Relaxed structures from a DFT study of SiH3F adsorbed on Mo(110)

They can include metastable forms and reference structures, such as a clean host or a free molecule. Learned potentials proposed many of the starting structures, and made any amorphous part.

A slab (FH3Mo64Si), relaxed in rev-vdW-DF2 with the first 32 atoms held:
69
Lattice="10.9074 0 0 -3.6358 10.2836 0 0 0 22.5" pbc="T T F"
Mo 0 0 6
Mo 2.727 0 6
Mo 5.454 0 6
Mo 8.181 0 6
Mo -0.909 2.571 6
Mo 1.818 2.571 6
Mo 4.545 2.571 6
Mo 7.272 2.571 6
Mo -1.818 5.142 6
Mo 0.909 5.142 6
Mo 3.636 5.142 6
Mo 6.363 5.142 6
Mo -2.727 7.713 6
Mo 0 7.713 6
Mo 2.727 7.713 6
Mo 5.454 7.713 6
Mo 0.909 1.285 8.226
Mo 3.636 1.285 8.226
Mo 6.363 1.285 8.226
Mo 9.089 1.285 8.226
Mo 0 3.856 8.226
Mo 2.727 3.856 8.226
Mo 5.454 3.856 8.226
Mo 8.181 3.856 8.226
Mo -0.909 6.427 8.226
Mo 1.818 6.427 8.226
Mo 4.545 6.427 8.226
Mo 7.272 6.427 8.226
Mo -1.818 8.998 8.226
Mo 0.909 8.998 8.226
Mo 3.636 8.998 8.226
Mo 6.363 8.998 8.226
Mo 5.445 0.006 10.444
Mo 7.293 2.588 10.447
Mo -0.009 7.687 10.447
Mo -0.001 0.002 10.457
Mo 8.174 0.003 10.468
Mo -0.905 2.568 10.457
Mo 1.824 2.566 10.46
Mo 4.564 2.573 10.472
Mo -1.816 5.141 10.474
Mo 0.913 5.139 10.457
Mo 3.634 5.142 10.457
Mo 6.359 5.146 10.473
Mo 2.722 7.717 10.468
Mo 5.448 7.717 10.465
Mo 8.176 7.714 10.473
Mo -0.904 10.265 10.472
Mo 0.872 1.291 12.619
Mo 9.123 1.275 12.61
Mo 0.005 3.852 12.596
Mo 2.71 3.89 12.619
Mo 5.445 3.88 12.591
Mo 8.187 3.858 12.594
Mo -0.909 6.421 12.594
Mo 1.839 6.399 12.61
Mo 4.539 6.444 12.611
Mo 7.274 6.426 12.602
Mo -1.843 8.999 12.591
Mo 3.66 8.981 12.629
Mo 6.345 8.998 12.611
Mo 6.407 1.289 12.652
Mo 3.542 1.352 12.65
Mo 0.921 8.955 12.651
H 6.187 1.603 14.429
H 0.551 9.058 14.429
Si 5.041 0.292 14.485
H 3.654 1.273 14.509
F 5.213 0.17 16.082

A slab (FH3Mo64Si), relaxed in rev-vdW-DF2 with the first 32 atoms held:
69
Lattice="10.9074 0 0 -3.6358 10.2836 0 0 0 22.5" pbc="T T F"
Mo 0 0 6
Mo 2.727 0 6
Mo 5.454 0 6
Mo 8.181 0 6
Mo -0.909 2.571 6
Mo 1.818 2.571 6
Mo 4.545 2.571 6
Mo 7.272 2.571 6
Mo -1.818 5.142 6
Mo 0.909 5.142 6
Mo 3.636 5.142 6
Mo 6.363 5.142 6
Mo -2.727 7.713 6
Mo 0 7.713 6
Mo 2.727 7.713 6
Mo 5.454 7.713 6
Mo 0.909 1.285 8.226
Mo 3.636 1.285 8.226
Mo 6.363 1.285 8.226
Mo 9.089 1.285 8.226
Mo 0 3.856 8.226
Mo 2.727 3.856 8.226
Mo 5.454 3.856 8.226
Mo 8.181 3.856 8.226
Mo -0.909 6.427 8.226
Mo 1.818 6.427 8.226
Mo 4.545 6.427 8.226
Mo 7.272 6.427 8.226
Mo -1.818 8.998 8.226
Mo 0.909 8.998 8.226
Mo 3.636 8.998 8.226
Mo 6.363 8.998 8.226
Mo 4.555 2.593 10.443
Mo 8.163 7.696 10.443
Mo -0.906 10.282 10.438
Mo 0.004 -0.001 10.466
Mo 5.444 0.003 10.483
Mo 8.182 -0.001 10.458
Mo -0.904 2.567 10.463
Mo 1.82 2.567 10.466
Mo 7.273 2.567 10.471
Mo -1.814 5.142 10.47
Mo 0.91 5.14 10.458
Mo 3.632 5.144 10.458
Mo 6.361 5.143 10.472
Mo -0.006 7.721 10.483
Mo 2.721 7.716 10.456
Mo 5.451 7.715 10.458
Mo 0.884 1.303 12.625
Mo 3.614 1.309 12.648
Mo 6.385 1.287 12.595
Mo 9.095 1.289 12.609
Mo -0.002 3.851 12.609
Mo 2.709 3.87 12.605
Mo 5.448 3.861 12.593
Mo 8.182 3.856 12.597
Mo -0.903 6.406 12.595
Mo 1.827 6.405 12.604
Mo 4.542 6.429 12.594
Mo 7.266 6.431 12.593
Mo 1 8.934 12.65
Mo -1.847 9.011 12.647
Mo 3.66 8.996 12.604
Mo 6.344 9.01 12.605
H 3.936 1.264 14.438
H -1.696 8.725 14.438
Si -0.731 10.159 14.619
F 0.629 9.196 15.008
H 2.388 0.239 15.967
